Relaxed structures: Cmcm FeAl6(100) on I4/mmm Ba2ZrO4(001)

2 cells of FeAl6(100) on 6 of Ba2ZrO4(001), with [001] along [010]; the film is strained by −1.8% and −3.5% in the plane and +1.5% along its normal. The learned potential PET-MAD placed the film on the substrate, for up to three pairs of terminations. DFT then relaxed up to 6 Å on each side of the interface, with the rest of the substrate held and the rest of the film rigid, and the same atoms of each slab alone.

The interface (96 Al, 36 Ba, 16 Fe, 72 O and 18 Zr atoms), relaxed in r2SCAN+rVV10:
238
Lattice="8.3632 0 0 0 12.5449 0 0 0 48" pbc="T T F"
O 4.17 0.004 7.175
O 8.352 0.004 7.175
O 4.17 4.186 7.175
O 8.352 4.186 7.175
O 4.17 8.368 7.175
O 8.352 8.368 7.175
Ba 2.094 2.093 7.293
Ba 6.276 2.093 7.293
Ba 2.094 6.275 7.293
Ba 6.276 6.275 7.293
Ba 2.094 10.457 7.293
Ba 6.276 10.457 7.293
Zr 4.179 0.002 9.239
Zr 8.36 0.002 9.239
O 4.175 2.093 9.245
O 8.357 2.093 9.245
O 2.086 4.179 9.243
Zr 4.179 4.184 9.239
O 6.268 4.179 9.243
Zr 8.36 4.184 9.239
O 4.175 6.275 9.245
O 8.357 6.275 9.245
O 2.086 8.36 9.243
Zr 4.179 8.366 9.239
O 6.268 8.36 9.243
Zr 8.36 8.366 9.239
O 4.175 10.457 9.245
O 8.357 10.457 9.245
O 2.086 12.542 9.243
O 6.268 12.542 9.243
Ba 2.088 2.091 11.248
Ba 6.269 2.091 11.248
Ba 2.088 6.273 11.248
Ba 6.269 6.273 11.248
Ba 2.088 10.455 11.248
Ba 6.269 10.455 11.248
O 4.176 0.008 11.39
O 8.358 0.008 11.39
O 4.176 4.19 11.39
O 8.358 4.19 11.39
O 4.176 8.371 11.39
O 8.358 8.371 11.39
O 2.091 2.091 13.853
O 6.272 2.091 13.853
O 2.091 6.272 13.853
O 6.272 6.272 13.853
O 2.091 10.454 13.853
O 6.272 10.454 13.853
Ba 0 0 13.989
Ba 4.182 0 13.989
Ba 0 4.182 13.989
Ba 4.182 4.182 13.989
Ba 0 8.363 13.989
Ba 4.182 8.363 13.989
O 2.091 0 15.971
O 6.272 0 15.971
O 0 2.091 15.971
Zr 2.091 2.091 15.971
O 4.182 2.091 15.971
Zr 6.272 2.091 15.971
O 2.091 4.182 15.971
O 6.272 4.182 15.971
O 0 6.272 15.971
Zr 2.091 6.272 15.971
O 4.182 6.272 15.971
Zr 6.272 6.272 15.971
O 2.091 8.363 15.971
O 6.272 8.363 15.971
O 0 10.454 15.971
Zr 2.091 10.454 15.971
O 4.182 10.454 15.971
Zr 6.272 10.454 15.971
Ba 0 0 17.954
Ba 4.182 0 17.954
Ba 0 4.182 17.954
Ba 4.182 4.182 17.954
Ba 0 8.363 17.954
Ba 4.182 8.363 17.954
O 2.091 2.091 18.09
O 6.272 2.091 18.09
O 2.091 6.272 18.09
O 6.272 6.272 18.09
O 2.091 10.454 18.09
O 6.272 10.454 18.09
O 8.286 8.355 20.477
O 0.092 0.05 20.648
O 0.007 4.05 20.58
O 4.08 4.137 20.611
O 4.249 8.44 20.563
O 4.261 0.012 20.676
Ba 6.274 2.047 20.717
Ba 2.065 6.261 20.682
Ba 6.247 6.281 20.687
Ba 2.111 10.48 20.702
Ba 6.28 10.47 20.73
Ba 2.11 2.059 20.755
O 8.323 6.231 22.545
O 2.091 8.358 22.493
O 6.223 4.154 22.617
Zr 8.333 4.159 22.643
O 4.157 6.281 22.58
Zr 8.329 8.348 22.599
Zr 4.175 8.358 22.64
O 8.351 10.455 22.636
O 6.345 0.022 22.741
Zr 4.135 4.211 22.682
O 6.245 8.345 22.699
Zr 0.065 12.536 22.742
O 0.03 2.071 22.803
O 4.131 2.106 22.813
O 2.048 4.189 22.772
O 4.21 10.447 22.789
O 2.162 12.503 22.759
Zr 4.233 12.52 22.785
Ba 6.213 2.155 24.522
Ba 2.007 10.248 24.549
Ba 1.971 6.294 24.604
O 0.127 8.27 24.585
Ba 6.293 6.333 24.685
O 8.123 4.233 24.803
O 4.001 8.226 24.817
O 4.506 0.046 24.949
Ba 2.14 2.111 24.913
O 4.153 4.48 24.901
Ba 6.406 10.393 24.894
O 0.3 12.413 24.956
Al 7.912 4.027 26.601
Al 3.958 4.766 26.743
Al 4.026 8.218 26.666
Al 4.726 0.093 26.807
Al 0.537 12.391 26.816
Al 6.577 8.025 27.439
Al 2.904 10.8 27.414
Al 6.889 1.697 27.451
Al 0.652 7.292 27.453
Al 1.54 4.676 27.861
Al 3.888 2.424 28.05
Al 8.287 10.02 28.096
Fe 2.915 6.565 28.24
Al 1.181 2.098 28.28
Al 5.974 3.978 28.343
Al 5.537 10.338 28.314
Fe 2.837 0.367 28.377
Fe 7.377 5.89 28.371
Fe 7.088 12.133 28.413
Al 2.336 8.743 28.674
Al 5.122 6.474 29.068
Al 5.041 0.262 29.548
Al 0.838 12.264 29.586
Al 3.227 4.546 29.787
Al 0.951 6.232 29.809
Al 7.311 1.735 29.897
Al 7.283 7.996 29.868
Al 3.123 10.918 29.913
Al 2.796 1.351 30.64
Al 5.051 2.921 30.73
Al 0.899 3.349 30.696
Al 7.021 4.956 30.668
Al 5.064 9.29 30.726
Al 7.023 11.165 30.665
Al 3.172 7.406 30.781
Al 0.897 9.483 30.779
Al 5.984 0.876 32.123
Al 0.221 0.974 32.075
Fe 7.194 2.908 32.113
Fe 3.014 3.324 32.126
Al 4.45 5.213 32.064
Al 0.143 7.195 32.147
Al 5.908 7.176 32.063
Fe 7.18 9.166 32.134
Fe 3.026 9.588 32.116
Al 1.751 11.594 32.133
Al 4.355 11.576 32.119
Al 1.853 5.36 32.153
Al 0.942 3.106 33.436
Al 5.121 3.11 33.432
Al 0.942 9.379 33.436
Al 5.121 9.382 33.432
Al 3.032 1.264 33.461
Al 7.21 4.956 33.463
Al 3.032 7.536 33.461
Al 7.21 11.229 33.463
Al 7.213 1.818 34.498
Al 3.033 4.404 34.498
Al 0.94 6.246 34.526
Al 5.12 6.248 34.529
Al 7.213 8.09 34.498
Al 3.033 10.676 34.498
Al 0.94 12.518 34.526
Al 5.12 12.52 34.529
Fe 3.027 0.194 35.85
Al 4.313 2.179 35.849
Al 5.933 4.045 35.849
Al 0.135 4.051 35.848
Fe 3.027 6.466 35.85
Al 4.313 8.451 35.849
Al 0.135 10.323 35.848
Al 5.933 10.318 35.849
Al 1.743 2.167 35.851
Fe 7.216 6.025 35.85
Al 1.743 8.439 35.851
Fe 7.216 12.298 35.85
Al 7.213 1.78 37.233
Al 3.033 4.438 37.233
Al 0.943 6.242 37.192
Al 5.121 6.246 37.187
Al 7.213 8.052 37.233
Al 3.033 10.71 37.233
Al 0.943 12.514 37.192
Al 5.121 12.518 37.187
Al 3.033 1.303 38.169
Al 7.213 4.916 38.165
Al 3.033 7.575 38.169
Al 7.213 11.189 38.165
Al 0.942 3.114 38.264
Al 5.12 3.111 38.263
Al 0.942 9.386 38.264
Al 5.12 9.383 38.263
Fe 7.213 2.842 39.467
Fe 3.031 3.377 39.48
Fe 7.213 9.115 39.467
Fe 3.031 9.65 39.48
Al 0.103 0.871 39.8
Al 5.96 0.869 39.804
Al 1.781 5.352 39.815
Al 4.286 5.35 39.806
Al 0.103 7.144 39.8
Al 5.96 7.142 39.804
Al 1.781 11.625 39.815
Al 4.286 11.623 39.806
Al 3.033 1.315 40.788
Al 0.936 3.11 40.849
Al 5.124 3.11 40.849
Al 7.214 4.908 40.786
Al 3.033 7.588 40.788
Al 0.936 9.382 40.849
Al 5.124 9.383 40.849
Al 7.214 11.18 40.786

The strained slab of Cmcm FeAl6(100) alone (96 Al and 16 Fe atoms), relaxed in r2SCAN+rVV10:
112
Lattice="8.3632 0 0 0 12.5449 0 0 0 26.88" pbc="T T F"
Al 5.327 0.152 6.578
Al 7.596 1.715 6.582
Al 3.399 4.493 6.584
Al 1.143 6.08 6.582
Al 5.323 6.404 6.579
Al 7.578 7.992 6.585
Al 3.415 10.77 6.583
Al 1.147 12.333 6.579
Al 6.235 10.256 6.947
Al 2.054 2.231 6.954
Al 6.239 3.969 6.981
Al 2.057 8.517 6.998
Al 0.301 3.914 7.846
Al 4.488 8.569 7.845
Fe 3.187 0.29 7.86
Al 4.466 2.303 7.853
Fe 7.369 5.923 7.859
Fe 3.188 6.561 7.86
Al 0.28 10.182 7.851
Fe 7.369 12.195 7.859
Al 1.053 0.229 9.083
Al 5.236 5.985 9.087
Al 1.054 6.497 9.09
Al 5.235 12.255 9.082
Al 7.149 1.777 9.182
Al 2.969 4.438 9.186
Al 7.151 8.045 9.187
Al 2.968 10.708 9.182
Al 3.252 1.317 10.122
Al 7.435 4.89 10.119
Al 3.255 7.594 10.118
Al 7.434 11.168 10.123
Al 1.042 2.919 10.21
Al 5.223 3.293 10.21
Al 1.042 9.19 10.21
Al 5.224 9.565 10.209
Al 5.903 0.946 11.492
Al 1.719 5.264 11.494
Al 5.902 7.219 11.494
Al 1.718 11.536 11.491
Al 0.104 0.863 11.56
Fe 7.262 2.887 11.574
Fe 3.08 3.324 11.573
Al 4.284 5.35 11.562
Al 0.102 7.135 11.562
Fe 7.262 9.16 11.574
Fe 3.081 9.597 11.573
Al 4.284 11.622 11.56
Al 3.059 1.26 12.897
Al 0.968 3.102 12.872
Al 5.147 3.106 12.869
Al 7.237 4.952 12.899
Al 3.059 7.532 12.897
Al 0.968 9.375 12.872
Al 5.147 9.378 12.869
Al 7.237 11.225 12.899
Al 7.24 1.814 13.935
Al 3.06 4.4 13.934
Al 7.24 8.086 13.935
Al 3.06 10.672 13.934
Al 0.967 6.242 13.963
Al 5.147 6.244 13.965
Al 0.967 12.514 13.963
Al 5.147 12.516 13.965
Fe 3.054 0.19 15.287
Al 1.77 2.163 15.287
Al 4.34 2.175 15.286
Al 0.162 4.047 15.284
Al 5.959 4.041 15.286
Fe 7.243 6.021 15.287
Fe 3.054 6.462 15.287
Al 1.77 8.435 15.287
Al 4.34 8.447 15.286
Al 0.162 10.319 15.284
Al 5.959 10.314 15.286
Fe 7.243 12.294 15.287
Al 0.97 6.238 16.629
Al 5.148 6.242 16.623
Al 0.97 12.51 16.629
Al 5.148 12.514 16.623
Al 7.24 1.776 16.67
Al 3.059 4.434 16.67
Al 7.24 8.048 16.67
Al 3.059 10.707 16.67
Al 3.06 1.299 17.605
Al 7.24 4.912 17.601
Al 3.06 7.571 17.605
Al 7.24 11.185 17.601
Al 0.968 3.11 17.701
Al 5.147 3.107 17.7
Al 0.968 9.382 17.701
Al 5.147 9.379 17.7
Fe 7.24 2.838 18.904
Fe 3.058 3.373 18.916
Fe 7.24 9.111 18.904
Fe 3.058 9.646 18.916
Al 0.13 0.867 19.236
Al 5.987 0.865 19.241
Al 4.312 5.346 19.243
Al 0.13 7.14 19.236
Al 5.987 7.138 19.241
Al 4.312 11.619 19.243
Al 1.808 5.348 19.252
Al 1.808 11.621 19.252
Al 3.06 1.312 20.225
Al 7.241 4.904 20.223
Al 3.06 7.584 20.225
Al 7.241 11.176 20.223
Al 0.963 3.106 20.286
Al 5.151 3.106 20.285
Al 0.963 9.378 20.286
Al 5.151 9.379 20.285
